Relaxed point defects in SiSe2 (P21/c)

Each is one defect in a periodic cell, named by the atoms that it adds and removes. Nearby atoms may have rearranged, and its site needn't be the most stable one. Unless it was free, the lattice is the bulk crystal's, which may come from another functional.

Pb in place of one Se atom (PbSe47Si24, charge -2), relaxed in r2SCAN+rVV10:
72
Lattice="-7.3526 0 6.131 4.2006 0 12.1188 0 16.9841 0" pbc="T T T"
Se -0.184 3.083 1.247
Se -0.327 16.158 1.414
Se -0.279 11.516 1.544
Se -0.16 7.613 1.606
Si -1.132 9.542 2.333
Si 0.152 7.34 3.874
Si -3.05 13.645 3.931
Se 0.09 1.539 4.53
Se -3.974 3.26 4.497
Se -0.924 13.951 4.531
Se -0.78 5.424 4.621
Se -4.049 7.231 4.554
Se -0.803 9.318 4.574
Se -4.145 15.469 4.603
Se -3.915 11.64 4.689
Si -1.799 16.229 4.84
Si -4.892 5.21 5.261
Si 1.415 5.072 5.38
Si -6.709 1.085 6.707
Si -0.235 1.256 6.734
Si -3.534 11.792 6.919
Se -1.326 16.338 7.223
Se -4.549 1.228 7.334
Se -4.484 5.209 7.474
Se -1.293 3.13 7.641
Se 1.887 9.793 7.559
Se -1.373 11.547 7.639
Se 1.674 5.408 7.693
Se -1.301 7.667 7.698
Se -4.43 9.818 7.676
Se -4.442 13.733 7.706
Se 1.772 13.68 7.691
Se 1.769 1.436 7.875
Si -5.383 3.217 8.279
Si 0.81 3.442 8.424
Si -2.285 9.601 8.409
Si 2.236 13.584 9.937
Si -3.993 13.674 9.943
Si -1.02 7.446 9.95
Se -1.518 0.734 10.607
Se -1.806 13.859 10.584
Se 1.351 15.56 10.645
Se 1.192 3.343 10.679
Se -1.901 5.473 10.713
Se -5.073 7.124 10.742
Se -1.997 9.377 10.666
Se 1.331 11.642 10.737
Se -4.81 15.682 10.662
Se 1.11 7.265 10.751
Se -4.988 11.779 10.755
Pb -4.719 2.717 10.874
Si 3.527 15.836 11.31
Si -2.63 15.858 11.34
Si 0.262 5.255 11.435
Si -1.347 1.045 12.875
Si 1.746 11.749 12.998
Si -4.597 11.801 13.006
Se -2.283 3.023 13.594
Se -2.369 16.116 13.592
Se 0.762 1.294 13.722
Se 0.72 5.273 13.665
Se -2.319 7.687 13.694
Se 0.905 9.747 13.732
Se -2.438 11.57 13.732
Se 0.735 13.619 13.762
Si -0.153 3.29 14.377
Si -3.323 9.587 14.455
Si -1.997 7.412 15.941
Se -2.962 0.782 16.599
Se -2.862 5.43 16.66
Se -3.024 9.311 16.701
Se -2.942 13.851 16.691

Pb in place of one Se atom (PbSe47Si24), relaxed in r2SCAN+rVV10:
72
Lattice="-7.3526 0 6.131 4.2006 0 12.1188 0 16.9841 0" pbc="T T T"
Se -0.224 2.982 1.449
Se -0.317 16.088 1.44
Se -0.19 7.668 1.563
Se -0.293 11.562 1.574
Si -1.18 9.579 2.318
Si 0.127 7.413 3.817
Si -2.96 13.684 3.895
Se -0.84 0.916 4.487
Se -3.925 3.252 4.514
Se -0.723 5.433 4.534
Se -4.037 7.155 4.555
Se -0.893 9.332 4.561
Se -0.788 13.96 4.57
Se -3.858 15.658 4.632
Se -3.881 11.759 4.695
Si -4.91 5.168 5.29
Si 1.458 5.267 5.335
Si -1.689 15.926 5.301
Si -0.486 1.225 6.708
Si -6.715 1.036 6.786
Si -3.503 11.822 6.951
Se 1.739 1.664 7.196
Se -4.551 1.19 7.411
Se -4.552 5.187 7.533
Se -1.237 16.219 7.526
Se -1.407 3.111 7.608
Se -4.421 9.839 7.633
Se 1.908 9.797 7.596
Se 1.558 5.529 7.658
Se -1.313 7.668 7.653
Se -1.353 11.561 7.676
Se 1.842 13.691 7.668
Se -4.432 13.757 7.73
Si 0.765 3.517 8.248
Si -5.395 3.167 8.346
Si -2.283 9.598 8.397
Si -0.992 7.439 9.896
Si 2.269 13.621 9.913
Si -4.019 13.675 9.976
Se 1.213 3.233 10.48
Se -1.87 5.431 10.641
Se 1.371 15.605 10.606
Se -1.599 0.727 10.689
Se 1.125 7.191 10.722
Se -5.084 7.299 10.696
Se -1.957 9.353 10.651
Se 1.337 11.708 10.737
Se -1.847 13.875 10.664
Se -4.858 15.687 10.697
Se -4.977 11.758 10.761
Pb -4.281 3.146 10.882
Si 0.302 5.147 11.341
Si 3.528 15.844 11.327
Si -2.699 15.848 11.433
Si -1.38 1.033 12.95
Si -4.555 11.778 13.015
Si 1.751 11.794 12.99
Se 0.787 5.192 13.568
Se 0.77 1.275 13.664
Se -2.275 3.009 13.717
Se -2.313 7.642 13.696
Se 0.865 9.809 13.699
Se -2.397 11.539 13.722
Se -2.44 16.132 13.682
Se 0.803 13.724 13.767
Si -0.101 3.264 14.394
Si -3.29 9.559 14.459
Si -1.99 7.364 15.943
Se -2.937 0.8 16.668
Se -2.868 5.38 16.666
Se -2.977 9.286 16.702
Se -2.919 13.872 16.72

Pb in place of one Se atom (PbSe47Si24, charge +2), relaxed in r2SCAN+rVV10:
72
Lattice="-7.3526 0 6.131 4.2006 0 12.1188 0 16.9841 0" pbc="T T T"
Se -0.717 3.242 1.425
Se -0.185 7.622 1.5
Se -0.199 11.552 1.582
Se -0.002 16.334 1.599
Si -1.124 9.566 2.261
Si 0.103 7.353 3.743
Si -2.962 13.614 3.861
Se -4 3.295 4.456
Se -0.864 5.401 4.493
Se -0.817 9.288 4.512
Se -3.911 15.61 4.526
Se -0.793 0.808 4.557
Se -4.099 7.193 4.603
Se -0.812 13.915 4.619
Se -3.881 11.694 4.656
Si 1.278 5.1 5.169
Si -4.999 5.198 5.219
Si -1.792 15.857 5.245
Si -0.439 1.068 6.779
Si -3.454 11.781 6.903
Si -6.79 1.439 6.957
Se 1.74 5.124 7.412
Se -4.619 5.052 7.483
Se 1.683 1.255 7.551
Se -1.394 3.012 7.555
Se -1.32 7.633 7.569
Se 1.908 9.892 7.552
Se -1.305 11.543 7.619
Se -1.48 16.124 7.555
Se -4.395 9.849 7.652
Se -4.365 13.747 7.692
Se 1.994 13.852 7.734
Si -5.88 3.283 8.134
Si 0.808 3.245 8.292
Si -2.236 9.574 8.354
Pb -3.612 0.94 8.735
Si -0.997 7.369 9.808
Si -3.938 13.645 9.921
Si 2.477 13.788 9.988
Se -5.34 3.058 10.382
Se 1.207 3.214 10.524
Se -1.901 5.381 10.54
Se 1.164 7.114 10.525
Se -5.095 7.03 10.617
Se -1.922 9.301 10.596
Se -4.728 15.75 10.647
Se -1.426 0.618 10.715
Se 1.494 11.861 10.692
Se -1.783 13.798 10.7
Se 1.692 15.808 10.741
Se -5.024 11.871 10.798
Si 0.246 5.169 11.268
Si -2.578 15.753 11.51
Si 3.854 15.989 11.462
Si -1.444 1.079 13.015
Si 1.864 11.812 12.953
Si -4.513 11.88 13.051
Se 0.61 5.293 13.528
Se -2.398 3.039 13.607
Se 0.94 9.826 13.601
Se 0.694 1.325 13.701
Se -2.336 7.685 13.679
Se -2.357 11.576 13.712
Se 0.912 13.737 13.733
Se -2.433 16.134 13.734
Si -0.23 3.338 14.332
Si -3.3 9.611 14.437
Si -2.04 7.424 15.925
Se -2.937 5.418 16.61
Se -3.021 9.335 16.687
Se -2.54 0.967 16.846
Se -2.706 13.977 16.844

Pb in place of one Se atom (PbSe47Si24, charge -1, atomic moments summing to 0.4 μB), loosely relaxed in r2SCAN+rVV10:
72
Lattice="-7.3526 0 6.131 4.2006 0 12.1188 0 16.9841 0" pbc="T T T"
Se -0.223 3.048 1.314
Se -0.341 16.173 1.393
Se -0.155 7.615 1.6
Se -0.231 11.526 1.575
Si -1.108 9.542 2.347
Si 0.141 7.31 3.868
Si -2.895 13.735 3.874
Se -4.024 3.265 4.479
Se -0.73 13.981 4.549
Se -3.779 15.727 4.549
Se -0.504 0.913 4.615
Se -0.827 5.397 4.587
Se -4.045 7.209 4.553
Se -0.782 9.304 4.583
Se -3.845 11.814 4.664
Si -4.924 5.211 5.275
Si -1.614 15.969 5.298
Si 1.359 4.995 5.364
Si -6.706 1.099 6.706
Si -0.375 1.13 6.897
Si -3.482 11.845 6.92
Se -4.55 1.235 7.331
Se -4.512 5.212 7.491
Se 1.923 9.801 7.539
Se -1.371 3.053 7.632
Se -1.284 7.682 7.648
Se -4.402 9.856 7.576
Se -1.339 16.154 7.563
Se 1.589 5.374 7.673
Se -1.338 11.575 7.654
Se 1.84 13.686 7.666
Se -4.418 13.772 7.702
Se 1.708 1.406 7.798
Si -5.405 3.219 8.308
Si 0.755 3.419 8.409
Si -2.273 9.605 8.367
Si -1.02 7.442 9.904
Si 2.278 13.608 9.913
Si -3.985 13.694 9.948
Se -1.568 0.762 10.633
Se -1.911 5.462 10.639
Se -2.026 9.361 10.623
Se -1.811 13.878 10.631
Se 1.363 15.584 10.596
Se 1.158 3.321 10.651
Se -5.092 7.039 10.739
Se 1.108 7.259 10.718
Se 1.37 11.678 10.738
Se -4.953 11.776 10.725
Se -4.814 15.704 10.663
Pb -4.794 2.667 10.865
Si 3.527 15.87 11.287
Si 0.238 5.255 11.397
Si -2.647 15.874 11.376
Si -1.393 1.094 12.894
Si -4.546 11.792 12.981
Si 1.812 11.765 12.993
Se -2.339 3.065 13.59
Se 0.691 5.301 13.632
Se -2.384 16.149 13.623
Se 0.728 1.351 13.678
Se -2.302 7.677 13.677
Se 0.928 9.795 13.737
Se -2.391 11.566 13.7
Se 0.884 13.712 13.739
Si -0.196 3.336 14.362
Si -3.284 9.585 14.435
Si -1.987 7.408 15.927
Se -2.916 0.797 16.587
Se -2.884 5.441 16.652
Se -2.985 9.326 16.681
Se -2.909 13.89 16.702

Pb in place of one Se atom (PbSe47Si24, charge +1, atomic moments summing to 0.5 μB), loosely relaxed in r2SCAN+rVV10:
72
Lattice="-7.3526 0 6.131 4.2006 0 12.1188 0 16.9841 0" pbc="T T T"
Se -0.427 3.161 1.457
Se -0.214 7.646 1.535
Se -0.212 16.246 1.517
Se -0.248 11.557 1.553
Si -1.171 9.585 2.274
Si 0.064 7.391 3.787
Si -2.927 13.639 3.855
Se -0.686 0.816 4.533
Se -4.016 3.259 4.522
Se -0.88 5.432 4.524
Se -0.886 9.328 4.528
Se -0.741 13.863 4.505
Se -4.093 7.175 4.625
Se -3.773 15.647 4.588
Se -3.876 11.733 4.665
Si 1.265 5.159 5.241
Si -1.603 15.83 5.244
Si -4.979 5.184 5.302
Si -0.32 1.061 6.771
Si -6.681 1.281 6.889
Si -3.454 11.793 6.913
Se -1.344 2.973 7.51
Se -4.537 5.117 7.546
Se 1.676 5.224 7.498
Se -1.208 16.055 7.503
Se 1.778 1.344 7.59
Se -1.289 7.656 7.629
Se -4.381 9.842 7.641
Se 1.922 9.856 7.556
Se -1.309 11.559 7.644
Se -4.399 13.747 7.682
Se 1.961 13.785 7.686
Pb -4.074 0.668 8.096
Si -5.613 3.238 8.3
Si 0.801 3.292 8.313
Si -2.233 9.59 8.388
Si -0.987 7.393 9.878
Si -3.967 13.676 9.919
Si 2.406 13.74 9.943
Se -5.174 3.209 10.568
Se 1.193 3.225 10.559
Se -1.895 5.414 10.605
Se 1.161 7.154 10.63
Se -1.938 9.33 10.635
Se -4.819 15.755 10.593
Se -1.625 0.794 10.666
Se -5.147 7.121 10.678
Se 1.425 11.816 10.675
Se -1.819 13.902 10.671
Se 1.566 15.744 10.66
Se -4.949 11.822 10.77
Si 0.257 5.176 11.329
Si -2.649 15.887 11.423
Si 3.729 15.946 11.38
Si -1.442 1.102 12.944
Si 1.809 11.819 12.935
Si -4.499 11.836 13.028
Se -2.37 3.066 13.632
Se 0.687 5.239 13.582
Se 0.891 9.838 13.613
Se 0.691 1.313 13.705
Se -2.332 7.649 13.714
Se -2.35 11.554 13.728
Se 0.854 13.736 13.736
Se -2.446 16.158 13.664
Si -0.219 3.306 14.382
Si -3.289 9.586 14.452
Si -2.036 7.4 15.966
Se -2.665 0.895 16.745
Se -2.927 5.411 16.687
Se -3.01 9.329 16.705
Se -2.776 13.951 16.771
